Relaxed surfaces of La2Ni3Ga5 (Ibam)

Miller indices refer to the conventional cell with roughly a = 10.1 Å, b = 12.4 Å, c = 5.7 Å. A slab's termination, or an adsorbate's site, needn't be the most stable one. Unless it was free, the lattice is the bulk crystal's, which may come from another functional.

A (010) slab with Ga3La4Ni3 beyond the crystal's formula (38 Ga, 18 La and 24 Ni atoms), relaxed in r2SCAN:
80
Lattice="10.138 0 0 0 11.3243 0 0 0 28.8206" pbc="T T F"
La 0 7.078 7.849
Ga 10.107 4.007 8.416
Ga 0.031 10.149 8.416
Ga 0 1.416 8.474
Ni 1.443 5.634 9.591
Ni 8.695 8.521 9.591
La 7.436 0.002 9.655
Ni 1.599 0.063 9.748
La 2.702 2.829 9.655
Ni 8.539 2.768 9.748
La 7.425 5.561 9.746
La 2.713 8.594 9.746
Ga 3.831 5.707 10.049
Ga 6.307 8.448 10.049
Ga 3.968 0.044 10.138
Ga 6.17 2.787 10.138
Ga 0 7.078 10.991
Ga 0 1.416 11.15
Ga 10.117 4.245 11.097
Ga 0.021 9.91 11.097
Ni 5.021 4.295 11.529
Ni 5.069 7.078 11.511
Ni 5.117 9.861 11.529
Ni 5.069 1.416 11.652
Ga 3.426 2.858 12.673
Ga 6.68 5.663 12.683
Ga 3.458 8.493 12.683
Ga 6.712 11.298 12.673
La 7.857 2.834 12.887
Ni 0.989 2.862 12.893
La 2.233 5.688 12.877
Ni 9.142 5.678 12.869
Ni 0.996 8.477 12.869
La 7.905 8.467 12.877
La 2.28 11.322 12.887
Ni 9.149 11.294 12.893
Ga 5.047 4.261 14.149
Ga 5.069 7.078 14.144
Ga 5.091 9.894 14.149
Ga 5.069 1.416 14.177
Ga 0 1.416 14.643
Ga 10.116 4.261 14.672
Ga 0 7.078 14.677
Ga 0.022 9.894 14.672
La 2.788 2.834 15.934
Ni 6.058 2.862 15.928
La 7.302 5.688 15.944
La 2.836 8.467 15.944
Ni 4.08 11.294 15.928
La 7.349 11.322 15.934
Ni 4.073 5.678 15.952
Ni 6.065 8.477 15.952
Ga 8.495 2.858 16.147
Ga 1.611 5.663 16.138
Ga 8.527 8.493 16.138
Ga 1.643 11.298 16.147
Ni 0 1.416 17.169
Ni 10.09 4.295 17.291
Ni 0 7.078 17.31
Ni 0.048 9.861 17.291
Ga 5.069 1.416 17.671
Ga 5.048 4.245 17.723
Ga 5.09 9.91 17.723
Ga 5.069 7.078 17.829
Ga 9.037 0.044 18.682
Ga 1.101 2.787 18.682
Ga 8.9 5.707 18.772
Ga 1.238 8.448 18.772
Ni 6.668 0.063 19.073
Ni 3.47 2.768 19.073
La 2.356 5.561 19.075
La 7.782 8.594 19.075
La 2.367 0.002 19.166
La 7.771 2.829 19.166
Ni 6.512 5.634 19.229
Ni 3.626 8.521 19.229
Ga 5.069 1.416 20.346
Ga 5.038 4.007 20.404
Ga 5.1 10.149 20.404
La 5.069 7.078 20.972

A (010) slab with GaLa2Ni3 beyond the crystal's formula (16 Ga, 8 La and 12 Ni atoms), relaxed in r2SCAN:
36
Lattice="5.6621 0 0 0 10.138 0 0 0 25.2921" pbc="T T F"
La 2.831 2.654 7.998
La 0 7.484 7.998
Ni 0 1.705 8.197
Ni 2.831 8.433 8.197
Ga 0 4.084 8.28
Ga 2.831 6.054 8.28
Ga 1.416 0 9.221
Ga 4.247 0 9.221
Ni 1.416 5.069 9.894
Ni 4.247 5.069 9.894
Ni 2.831 1.008 11.044
Ga 2.831 3.451 10.971
Ga 0 6.687 10.971
Ni 0 9.13 11.044
La 0 2.271 11.051
La 2.831 7.867 11.051
Ga 1.416 5.069 12.46
Ga 4.247 5.069 12.46
Ga 1.416 0 12.832
Ga 4.247 0 12.832
La 2.831 2.798 14.241
Ni 0 4.061 14.248
Ni 2.831 6.077 14.248
La 0 7.34 14.241
Ga 0 1.618 14.321
Ga 2.831 8.52 14.321
Ni 1.416 0 15.398
Ni 4.247 0 15.398
Ga 1.416 5.069 16.071
Ga 4.247 5.069 16.071
Ga 2.831 0.985 17.012
Ga 0 9.153 17.012
Ni 2.831 3.364 17.095
Ni 0 6.774 17.095
La 0 2.415 17.294
La 2.831 7.723 17.294

A (010) slab (20 Ga, 8 La and 12 Ni atoms, net moment 1 μB), relaxed in r2SCAN:
40
Lattice="5.6621 0 0 0 10.138 0 0 0 28.8206" pbc="T T F"
Ga 1.416 0 8.447
Ga 4.247 0 8.447
Ni 0 1.486 9.65
La 2.831 2.69 9.668
La 0 7.448 9.668
Ni 2.831 8.652 9.65
Ga 0 3.852 10.126
Ga 2.831 6.286 10.126
Ga 1.416 0 11.124
Ga 4.247 0 11.124
Ni 1.416 5.069 11.538
Ni 4.247 5.069 11.538
Ga 2.831 3.436 12.655
Ga 0 6.702 12.655
Ni 2.831 0.991 12.903
La 0 2.258 12.894
La 2.831 7.88 12.894
Ni 0 9.147 12.903
Ga 1.416 5.069 14.133
Ga 4.247 5.069 14.133
Ga 1.416 0 14.687
Ga 4.247 0 14.687
La 2.831 2.811 15.926
Ni 0 4.078 15.918
Ni 2.831 6.06 15.918
La 0 7.327 15.926
Ga 0 1.633 16.165
Ga 2.831 8.505 16.165
Ni 1.416 0 17.283
Ni 4.247 0 17.283
Ga 1.416 5.069 17.697
Ga 4.247 5.069 17.697
Ga 2.831 1.217 18.694
Ga 0 8.921 18.694
La 0 2.379 19.152
Ni 2.831 3.583 19.171
Ni 0 6.555 19.171
La 2.831 7.759 19.152
Ga 1.416 5.069 20.374
Ga 4.247 5.069 20.374

A (010) slab with GaLa2Ni3 beyond the crystal's formula (36 Ga, 16 La and 24 Ni atoms, net moment 0.2 μB), relaxed in r2SCAN:
76
Lattice="5.6621 0 0 0 20.276 0 0 0 28.8206" pbc="T T F"
Ga 1.41 0.009 8.435
Ga 4.252 0.009 8.435
Ni 0 1.506 9.646
Ni 2.831 18.792 9.635
La 2.831 2.686 9.694
La 2.831 12.73 9.746
La 0 17.605 9.675
La 0 7.51 9.761
Ni 2.831 8.503 9.949
Ni 0 11.75 9.936
Ga 0 3.882 10.122
Ga 2.831 6.14 10.098
Ga 0 14.113 10.075
Ga 2.831 16.415 10.098
Ga 1.414 10.128 11.039
Ga 4.248 10.128 11.039
Ga 1.414 0.003 11.111
Ga 4.248 0.003 11.111
Ni 1.396 5.04 11.602
Ni 4.266 5.04 11.602
Ni 1.433 15.237 11.554
Ni 4.229 15.237 11.554
Ga 2.831 3.43 12.694
Ga 0 6.681 12.697
Ga 2.831 13.6 12.661
Ga 0 16.843 12.661
Ni 2.831 11.149 12.842
La 0 12.416 12.849
Ni 2.831 0.988 12.893
La 0 2.25 12.894
La 2.831 7.855 12.86
Ni 0 9.134 12.852
La 2.831 18.028 12.882
Ni 0 19.282 12.891
Ga 1.416 15.21 14.143
Ga 4.246 15.21 14.143
Ga 1.413 5.066 14.19
Ga 4.249 5.066 14.19
Ga 1.418 10.141 14.631
Ga 4.244 10.141 14.631
Ga 1.415 20.273 14.678
Ga 4.247 20.273 14.678
La 2.831 12.957 15.927
Ni 0 14.219 15.928
Ni 2.831 16.201 15.93
La 0 17.455 15.938
La 2.831 2.791 15.972
Ni 0 4.058 15.978
Ni 2.831 6.073 15.968
La 0 7.352 15.96
Ga 2.831 8.526 16.124
Ga 0 11.777 16.127
Ga 0 1.607 16.16
Ga 2.831 18.64 16.16
Ni 1.435 10.167 17.219
Ni 4.227 10.167 17.219
Ni 1.398 20.246 17.267
Ni 4.264 20.246 17.267
Ga 1.417 15.203 17.709
Ga 4.246 15.203 17.709
Ga 1.417 5.079 17.782
Ga 4.245 5.079 17.782
Ga 2.831 1.094 18.746
Ga 0 9.067 18.722
Ga 2.831 11.325 18.699
Ga 0 19.068 18.723
Ni 2.831 3.457 18.885
Ni 0 6.704 18.872
La 0 2.477 19.075
La 2.831 7.697 19.06
La 0 12.521 19.127
La 2.831 17.878 19.145
Ni 2.831 13.701 19.175
Ni 0 16.691 19.186
Ga 1.421 15.198 20.386
Ga 4.241 15.198 20.386

A (010) slab with Ga4La4Ni4 beyond the crystal's formula (34 Ga, 16 La and 22 Ni atoms), relaxed in r2SCAN:
72
Lattice="10.138 0 0 0 11.3243 0 0 0 25.2921" pbc="T T F"
Ga 1.405 5.669 7.716
La 2.66 2.762 7.951
La 7.6 5.674 8.022
La 2.679 8.568 7.962
La 7.505 11.32 8.014
Ni 8.467 2.79 8.206
Ni 8.452 8.535 8.219
Ni 1.744 11.321 8.2
Ga 4.132 0.006 8.251
Ga 6.093 2.837 8.288
Ga 3.958 5.665 8.301
Ga 6.079 8.496 8.286
Ga 0.034 1.384 9.26
Ga 0.057 4.158 9.284
Ga 0.059 7.182 9.29
Ga 0.038 9.927 9.268
Ni 5.042 4.268 9.828
Ni 5.041 7.061 9.833
Ni 5.087 1.416 9.876
Ni 5.08 9.91 9.884
Ga 3.454 2.84 10.926
Ga 6.681 5.667 10.934
Ga 3.468 8.484 10.949
Ni 9.172 5.672 11.006
Ga 6.699 11.323 10.978
La 2.307 0 11.091
Ni 1.021 2.786 11.09
La 7.862 2.834 11.054
La 2.249 5.664 11.125
Ni 1.034 8.536 11.104
La 7.853 8.492 11.083
Ni 9.15 11.314 11.069
Ga 5.079 1.433 12.435
Ga 5.072 4.247 12.413
Ga 5.077 7.058 12.44
Ga 5.081 9.915 12.463
Ga 10.126 4.241 12.829
Ga 10.128 1.398 12.857
Ga 10.13 7.097 12.852
Ga 10.135 9.908 12.879
Ni 4.048 0.045 14.202
La 2.762 2.831 14.201
Ni 6.057 2.842 14.223
Ni 4.035 5.619 14.188
La 7.354 5.664 14.209
La 2.82 8.492 14.167
La 7.345 11.321 14.238
Ga 8.508 2.832 14.314
Ga 1.601 5.671 14.343
Ni 6.035 8.483 14.287
Ga 8.526 8.488 14.358
Ga 1.615 11.315 14.367
Ni 10.12 1.415 15.416
Ni 10.127 4.245 15.408
Ni 0.028 7.094 15.46
Ni 0.027 9.887 15.464
Ga 5.035 1.447 16.032
Ga 5.031 4.228 16.025
Ga 5.01 6.973 16.002
Ga 5.012 9.997 16.008
Ga 0.937 2.826 17.041
Ga 9.128 5.66 17.006
Ga 1.111 8.491 16.991
Ga 9.114 11.319 17.004
Ni 6.74 0.041 17.086
Ni 3.325 2.834 17.092
Ni 6.755 5.621 17.073
La 2.409 0.069 17.341
La 7.702 2.836 17.278
La 2.39 5.587 17.33
La 7.607 8.481 17.27
Ga 3.664 8.486 17.576

A (010) slab with Ga2La4Ni4 beyond the crystal's formula (32 Ga, 16 La and 22 Ni atoms), relaxed in r2SCAN:
70
Lattice="10.138 0 0 0 11.3243 0 0 0 25.2921" pbc="T T F"
La 7.484 0.011 8.002
La 2.684 2.839 8.036
La 7.564 5.659 7.979
La 2.693 8.486 8.021
Ni 1.673 0.006 8.201
Ni 8.445 2.879 8.211
Ga 4.217 5.648 8.243
Ni 8.462 8.445 8.206
Ga 4.047 0.006 8.263
Ga 6.069 2.859 8.307
Ga 6.089 8.475 8.288
Ga 0.006 1.452 9.219
Ga 0.01 9.884 9.213
Ga 10.136 4.264 9.276
Ga 0.005 7.049 9.274
Ni 5.035 1.428 9.874
Ni 5.048 4.256 9.935
Ni 5.059 7.067 9.901
Ni 5.045 9.9 9.853
Ga 6.659 0.004 10.934
La 2.266 0.001 11.027
Ni 9.115 0.014 11.02
Ga 3.446 2.835 11
Ga 6.688 5.66 10.965
Ni 1.025 8.434 11.036
Ga 3.452 8.486 10.964
La 7.836 2.826 11.085
Ni 1.009 2.893 11.052
Ni 9.135 5.648 11.066
La 2.29 5.66 11.093
La 7.846 8.498 11.063
Ga 5.075 9.904 12.43
Ga 5.058 1.405 12.475
Ga 5.061 4.252 12.505
Ga 5.075 7.082 12.46
Ga 0.011 1.426 12.817
Ga 10.132 7.073 12.832
Ga 0.008 9.903 12.788
Ga 10.132 4.251 12.862
La 7.371 0.005 14.207
La 7.361 5.657 14.23
La 2.779 8.495 14.199
Ni 6.072 8.507 14.226
Ni 4.06 11.263 14.24
La 2.803 2.83 14.265
Ni 6.092 2.817 14.272
Ga 1.617 5.669 14.328
Ni 4.044 5.721 14.256
Ga 8.519 8.496 14.327
Ga 1.623 11.32 14.293
Ga 8.548 2.827 14.359
Ni 0.034 1.403 15.418
Ni 0.024 4.255 15.44
Ni 0.01 7.089 15.391
Ni 0.021 9.899 15.357
Ga 5.064 7.106 16.018
Ga 5.071 9.891 16.016
Ga 5.063 1.379 16.073
Ga 5.059 4.272 16.079
Ga 1.022 2.825 17.029
Ga 9.118 5.68 17.004
Ga 0.852 8.508 17.049
Ga 9.138 11.297 16.985
Ni 3.396 2.826 17.091
Ni 6.745 5.711 17.087
Ni 6.762 11.276 17.081
La 7.723 2.82 17.29
La 2.376 5.669 17.271
La 7.643 8.497 17.313
La 2.385 11.316 17.256

A (010) slab with Ga3La2Ni3 beyond the crystal's formula (38 Ga, 16 La and 24 Ni atoms, net moment 0.8 μB), relaxed in r2SCAN:
78
Lattice="10.138 0 0 0 11.3243 0 0 0 28.8206" pbc="T T F"
Ga 0 1.416 8.447
Ga 0.139 4.069 8.408
Ga 9.999 10.087 8.408
La 7.629 5.732 9.642
La 2.509 8.423 9.642
La 7.418 0.037 9.697
La 2.72 2.795 9.697
Ni 8.66 2.87 9.679
Ni 1.406 5.615 9.678
Ni 8.732 8.541 9.678
Ni 1.478 11.285 9.679
Ga 6.304 2.917 10.147
Ga 3.799 5.676 10.098
Ga 6.339 8.479 10.098
Ga 3.834 11.238 10.147
Ga 0 1.416 11.147
Ga 0 7.078 11.066
Ga -0.001 4.239 11.16
Ga 0.001 9.916 11.16
Ni 5.069 1.416 11.491
Ni 5.034 4.284 11.526
Ni 5.069 7.078 11.489
Ni 5.104 9.871 11.526
Ga 6.71 5.662 12.603
Ga 3.428 8.494 12.603
Ga 3.449 2.839 12.661
Ga 6.689 11.317 12.661
La 2.263 0.003 12.915
Ni 0.999 2.844 12.928
La 7.875 2.828 12.915
La 2.25 5.68 12.91
Ni 9.16 5.685 12.916
Ni 0.978 8.47 12.916
La 7.888 8.475 12.91
Ni 9.139 11.312 12.928
Ga 5.069 1.416 14.119
Ga 5.077 4.263 14.115
Ga 5.069 7.078 14.092
Ga 5.061 9.892 14.115
Ga 0 1.416 14.702
Ga 0.008 4.263 14.706
Ga 0 7.078 14.729
Ga 10.13 9.892 14.706
La 7.332 0.003 15.906
La 2.806 2.828 15.906
Ni 6.068 2.844 15.892
Ni 4.091 5.685 15.905
La 7.319 5.68 15.91
La 2.819 8.475 15.91
Ni 6.047 8.47 15.905
Ni 4.07 11.312 15.892
Ga 8.518 2.839 16.16
Ga 1.641 5.662 16.218
Ga 8.497 8.494 16.218
Ga 1.62 11.317 16.16
Ni 0 1.416 17.329
Ni 10.103 4.284 17.295
Ni 0 7.078 17.332
Ni 0.035 9.871 17.295
Ga 5.069 1.416 17.674
Ga 5.068 4.239 17.661
Ga 5.07 9.916 17.661
Ga 5.069 7.078 17.755
Ga 1.235 2.917 18.674
Ga 8.868 5.676 18.722
Ga 1.27 8.479 18.722
Ga 8.903 11.238 18.674
La 2.349 0.037 19.123
La 7.789 2.795 19.123
Ni 3.591 2.87 19.141
Ni 6.475 5.615 19.143
Ni 3.663 8.541 19.143
Ni 6.547 11.285 19.141
La 2.56 5.732 19.178
La 7.578 8.423 19.178
Ga 5.069 1.416 20.373
Ga 5.208 4.069 20.413
Ga 4.93 10.087 20.413

A (010) slab with Ga3La2Ni beyond the crystal's formula (18 Ga, 8 La and 10 Ni atoms), relaxed in r2SCAN:
36
Lattice="5.6621 0 0 0 10.138 0 0 0 25.2921" pbc="T T F"
Ga 0 1.393 7.715
La 2.831 2.678 7.925
La 0 7.601 8.025
Ni 2.831 8.501 8.192
Ga 0 4.005 8.304
Ga 2.831 6.139 8.301
Ga 1.482 0.071 9.327
Ga 4.18 0.071 9.327
Ni 1.409 5.062 9.822
Ni 4.253 5.062 9.822
Ga 2.831 3.456 10.914
Ga 0 6.695 10.937
Ni 0 9.189 11.04
Ni 2.831 1.033 11.144
La 0 2.27 11.147
La 2.831 7.857 11.089
Ga 1.415 5.081 12.409
Ga 4.247 5.081 12.409
Ga 1.416 10.126 12.883
Ga 4.246 10.126 12.883
La 2.831 2.799 14.145
Ni 0 4.036 14.148
La 0 7.35 14.203
Ni 2.831 6.017 14.252
Ga 0 1.613 14.378
Ga 2.831 8.512 14.355
Ni 1.422 0.007 15.47
Ni 4.24 0.007 15.47
Ga 1.349 4.998 15.966
Ga 4.313 4.998 15.966
Ga 2.831 1.064 16.988
Ga 0 9.068 16.991
Ni 0 6.706 17.1
La 2.831 7.606 17.267
La 0 2.391 17.367
Ga 2.831 3.676 17.577

A (010) slab with Ga8La4 beyond the crystal's formula (38 Ga, 16 La and 18 Ni atoms, net moment 1.3 μB), relaxed in r2SCAN:
72
Lattice="10.138 0 0 0 11.3243 0 0 0 25.2921" pbc="T T F"
Ga 1.417 0.022 7.742
Ga 1.419 5.643 7.74
Ga 8.677 8.487 7.763
La 2.688 2.833 7.914
La 2.625 8.493 7.938
La 7.554 0.081 7.965
La 7.541 5.578 7.979
Ni 8.501 2.833 8.155
Ga 3.992 0.01 8.32
Ga 6.128 2.829 8.297
Ga 3.989 5.654 8.331
Ga 6.189 8.492 8.349
Ga 0.067 1.498 9.319
Ga 0.064 4.176 9.323
Ga 10.128 7.066 9.342
Ga 10.129 9.91 9.337
Ni 5.064 1.421 9.82
Ni 5.071 4.244 9.827
Ni 5.071 7.071 9.812
Ni 5.065 9.91 9.804
Ga 6.703 0.003 10.914
Ga 3.445 2.835 10.923
Ga 6.693 5.658 10.939
Ga 3.439 8.488 10.91
La 2.27 0.005 11.141
Ni 9.18 0.05 11.063
La 7.855 2.831 11.11
Ni 9.175 5.614 11.082
Ni 0.987 8.491 11.088
Ni 1.012 2.835 11.157
La 2.274 5.656 11.157
La 7.862 8.492 11.155
Ga 5.078 1.412 12.389
Ga 5.072 4.241 12.424
Ga 5.068 7.082 12.411
Ga 5.076 9.911 12.377
Ga 10.129 1.419 12.903
Ga 10.131 4.244 12.915
Ga 0.001 7.073 12.881
Ga 10.135 9.915 12.868
La 7.345 5.663 14.137
La 2.795 8.5 14.135
Ni 4.057 11.321 14.135
La 7.352 0 14.182
La 2.799 2.826 14.151
Ni 6.027 2.781 14.229
Ni 4.082 5.664 14.204
Ni 6.032 8.541 14.21
Ga 8.504 2.828 14.378
Ga 1.63 5.667 14.382
Ga 8.514 8.497 14.354
Ga 1.624 11.32 14.369
Ni 0.005 1.41 15.472
Ni 0.004 4.245 15.488
Ni 10.136 7.084 15.48
Ni 10.136 9.912 15.466
Ga 5.002 1.333 15.973
Ga 5.077 4.246 15.955
Ga 5.079 7.09 15.95
Ga 5.005 9.979 15.969
Ga 9.018 5.663 16.944
Ga 9.079 0.002 16.995
Ga 1.077 2.822 16.972
Ga 1.08 8.502 16.961
Ni 6.706 11.322 17.137
La 7.653 2.75 17.327
La 7.666 8.578 17.313
La 2.444 5.663 17.354
La 2.381 11.322 17.378
Ga 6.53 5.668 17.529
Ga 3.652 2.809 17.55
Ga 3.65 8.513 17.552

A (010) slab with Ga10La4Ni2 beyond the crystal's formula (20 Ga, 8 La and 8 Ni atoms, net moment 1.2 μB), relaxed in r2SCAN:
36
Lattice="5.6621 0 0 0 10.138 0 0 0 25.2921" pbc="T T F"
Ga 0 1.46 7.779
Ga 2.831 8.678 7.779
La 2.831 2.66 7.921
La 0 7.478 7.921
Ga 0 3.985 8.343
Ga 2.831 6.153 8.343
Ga 1.416 0 9.332
Ga 4.247 0 9.332
Ni 1.416 5.069 9.827
Ni 4.247 5.069 9.827
Ga 2.831 3.427 10.923
Ga 0 6.711 10.923
Ni 2.831 0.968 11.104
Ni 0 9.17 11.104
La 0 2.277 11.152
La 2.831 7.861 11.152
Ga 1.416 5.069 12.398
Ga 4.247 5.069 12.398
Ga 1.416 0 12.894
Ga 4.247 0 12.894
La 2.831 2.792 14.14
La 0 7.346 14.14
Ni 0 4.101 14.188
Ni 2.831 6.037 14.188
Ga 0 1.642 14.37
Ga 2.831 8.496 14.37
Ni 1.416 0 15.465
Ni 4.247 0 15.465
Ga 1.416 5.069 15.96
Ga 4.247 5.069 15.96
Ga 2.831 1.084 16.949
Ga 0 9.054 16.949
La 0 2.409 17.371
La 2.831 7.729 17.371
Ga 2.831 3.609 17.513
Ga 0 6.529 17.513

A (010) slab with Ga3La2Ni5 beyond the crystal's formula (38 Ga, 16 La and 26 Ni atoms, net moment 1.3 μB), relaxed in r2SCAN:
80
Lattice="10.138 0 0 0 11.3243 0 0 0 28.8206" pbc="T T F"
Ga 0 1.416 8.417
Ga 0.002 4.591 8.42
Ga 10.136 9.565 8.42
Ni 0 7.078 8.653
Ni 8.812 2.942 9.559
Ni 1.326 11.213 9.559
La 2.644 2.891 9.659
La 7.478 5.774 9.657
La 2.66 8.382 9.657
La 7.494 11.264 9.659
Ni 1.587 5.694 9.753
Ni 8.551 8.462 9.753
Ga 6.431 2.838 10.091
Ga 3.707 11.317 10.091
Ga 3.947 5.619 10.156
Ga 6.191 8.536 10.156
Ga 0 1.416 11.104
Ga 0.001 4.257 11.146
Ga 0 7.078 11.116
Ga -0.001 9.898 11.146
Ni 5.069 1.416 11.424
Ni 5.141 4.174 11.531
Ni 4.997 9.981 11.531
Ni 5.069 7.078 11.578
Ga 6.686 0.017 12.624
Ga 3.452 2.814 12.624
Ga 6.723 5.651 12.647
Ga 3.415 8.505 12.647
La 2.242 0.003 12.912
Ni 9.142 0.018 12.905
Ni 0.996 2.813 12.905
La 7.896 2.828 12.912
La 2.274 5.651 12.907
Ni 9.171 5.683 12.92
Ni 0.967 8.472 12.92
La 7.864 8.504 12.907
Ga 5.069 1.416 14.103
Ga 5.088 4.238 14.123
Ga 5.069 7.078 14.114
Ga 5.05 9.917 14.123
Ga 0 1.416 14.718
Ga 0.019 4.238 14.698
Ga 0 7.078 14.707
Ga 10.119 9.917 14.698
Ni 4.073 0.018 15.916
La 7.311 0.003 15.908
La 2.827 2.828 15.908
Ni 6.065 2.813 15.916
Ni 4.102 5.683 15.901
La 7.343 5.651 15.914
La 2.795 8.504 15.914
Ni 6.036 8.472 15.901
Ga 1.617 0.017 16.197
Ga 8.521 2.814 16.197
Ga 1.654 5.651 16.174
Ga 8.484 8.505 16.174
Ni 0 7.078 17.242
Ni 0.072 4.174 17.29
Ni 10.066 9.981 17.29
Ni 0 1.416 17.397
Ga 5.069 1.416 17.716
Ga 5.07 4.257 17.675
Ga 5.069 7.078 17.705
Ga 5.068 9.898 17.675
Ga 1.362 2.838 18.73
Ga 9.016 5.619 18.665
Ga 1.122 8.536 18.665
Ga 8.776 11.317 18.73
Ni 6.656 5.694 19.068
Ni 3.482 8.462 19.068
La 7.713 2.891 19.162
La 2.409 5.774 19.164
La 7.729 8.382 19.164
La 2.425 11.264 19.162
Ni 3.743 2.942 19.262
Ni 6.395 11.213 19.262
Ni 5.069 7.078 20.167
Ga 5.069 1.416 20.404
Ga 5.071 4.591 20.401
Ga 5.067 9.565 20.401

A (010) slab with Ga6La4Ni2 beyond the crystal's formula (26 Ga, 12 La and 14 Ni atoms, net moment 0.7 μB), relaxed in r2SCAN:
52
Lattice="5.6621 0 0 0 10.138 0 0 0 31.8671" pbc="T T F"
Ga 0 8.716 7.989
La 2.831 7.41 8.338
La 0 2.679 8.569
Ni 0 6.405 8.66
Ga 1.524 0.024 9.437
Ga 4.138 0.024 9.437
Ga 1.464 5.029 10.022
Ga 4.198 5.029 10.022
Ni 0 1.109 11.048
La 2.831 2.343 11.237
La 0 7.771 11.192
Ni 2.831 8.967 11.154
Ga 0 3.554 11.607
Ga 2.831 6.558 11.627
Ga 1.409 0.003 12.781
Ga 4.253 0.003 12.781
Ni 1.409 5.062 12.881
Ni 4.253 5.062 12.881
Ga 2.831 3.488 14.095
Ga 0 6.647 14.091
Ni 2.831 1.037 14.512
La 0 2.291 14.484
La 2.831 7.853 14.48
Ni 0 9.104 14.512
Ga 1.418 5.07 15.603
Ga 4.245 5.07 15.603
Ga 1.414 10.137 16.264
Ga 4.249 10.137 16.264
La 2.831 2.778 17.383
Ni 0 4.032 17.355
Ni 2.831 6.103 17.355
La 0 7.354 17.388
Ga 0 1.581 17.772
Ga 2.831 8.56 17.776
Ni 1.422 0.007 18.986
Ni 4.24 0.007 18.986
Ga 1.422 5.066 19.086
Ga 4.24 5.066 19.086
Ga 0 8.649 20.24
Ga 2.831 1.515 20.26
La 0 2.726 20.63
Ni 0 6.24 20.714
La 2.831 7.436 20.675
Ni 2.831 3.96 20.819
Ga 1.367 0.04 21.845
Ga 4.295 0.04 21.845
Ga 1.307 5.045 22.43
Ga 4.355 5.045 22.43
Ni 2.831 8.802 23.207
La 2.831 2.39 23.298
La 0 7.797 23.529
Ga 2.831 6.491 23.878

A (010) slab with Ga10La8Ni2 beyond the crystal's formula (50 Ga, 24 La and 26 Ni atoms, net moment 1.4 μB), relaxed in r2SCAN:
100
Lattice="10.138 0 0 0 11.3243 0 0 0 31.8671" pbc="T T F"
Ga 8.781 0 8.013
La 7.454 2.774 8.47
La 7.455 8.55 8.47
La 2.65 5.662 8.642
La 2.64 11.322 8.55
Ni 6.471 11.322 8.675
Ga 0.056 1.56 9.455
Ga 0.021 4.252 9.533
Ga 0.02 7.072 9.538
Ga 0.055 9.764 9.457
Ga 5.025 1.464 9.963
Ga 5.023 9.856 9.962
Ga 5.051 4.244 10.06
Ga 5.047 7.082 10.061
Ni 1.142 0 11.042
Ni 8.944 2.878 11.131
Ni 1.194 5.662 11.145
Ni 8.94 8.446 11.13
La 7.749 0 11.194
La 2.371 2.824 11.244
La 7.78 5.66 11.214
La 2.369 8.499 11.25
Ga 3.581 -0.001 11.584
Ga 6.541 2.846 11.624
Ga 6.541 8.476 11.623
Ga 3.581 5.66 11.671
Ga 10.122 1.413 12.743
Ga 10.12 9.909 12.744
Ga 0.017 4.248 12.793
Ga 0.012 7.077 12.793
Ni 5.058 1.411 12.88
Ni 5.072 4.239 12.923
Ni 5.076 7.08 12.919
Ni 5.064 9.917 12.876
Ga 6.646 0.001 14.092
Ga 3.478 2.827 14.108
Ga 6.662 5.661 14.098
Ga 3.495 8.498 14.108
Ni 9.108 0 14.504
Ni 1.031 2.804 14.501
La 7.86 2.826 14.474
La 2.287 5.665 14.506
Ni 9.108 5.662 14.505
Ni 1.031 8.519 14.501
La 7.848 8.498 14.475
La 2.282 11.322 14.454
Ga 5.067 1.423 15.6
Ga 5.074 4.24 15.6
Ga 5.074 7.068 15.611
Ga 5.068 9.918 15.612
Ga 0.002 1.409 16.267
Ga 0.001 4.237 16.255
Ga 10.133 7.087 16.256
Ga 10.133 9.916 16.267
Ni 4.038 0.027 17.366
La 7.347 0.005 17.393
La 2.787 2.833 17.413
Ni 6.099 2.831 17.363
Ni 4.038 5.636 17.366
La 7.359 5.657 17.392
La 2.782 8.491 17.362
Ni 6.099 8.494 17.362
Ga 1.591 0.004 17.759
Ga 8.561 2.83 17.775
Ga 1.574 5.657 17.76
Ga 8.545 8.495 17.769
Ni 10.131 7.075 18.948
Ni 10.135 9.917 18.944
Ni 0.011 1.42 18.987
Ni 0.005 4.239 18.991
Ga 5.085 1.418 19.124
Ga 5.087 4.246 19.123
Ga 5.057 7.079 19.074
Ga 5.052 9.907 19.074
Ga 8.666 5.679 20.244
Ga 1.488 8.496 20.196
Ga 8.666 11.309 20.243
Ga 1.488 2.832 20.283
La 2.698 0.007 20.623
La 2.7 5.656 20.617
La 7.458 2.832 20.673
Ni 6.267 5.71 20.737
Ni 3.875 8.494 20.722
La 7.427 8.495 20.653
Ni 6.263 11.277 20.736
Ni 3.927 2.831 20.825
Ga 0.022 7.074 21.806
Ga 0.018 9.911 21.807
Ga 0.044 1.367 21.904
Ga 0.046 4.3 21.905
Ga 5.049 7.083 22.329
Ga 5.048 9.904 22.334
Ga 5.013 1.271 22.412
Ga 5.014 4.392 22.41
Ni 8.736 2.833 23.192
La 2.419 8.493 23.225
La 2.429 2.833 23.317
La 7.753 0.057 23.397
La 7.752 5.605 23.397
Ga 6.426 2.832 23.854
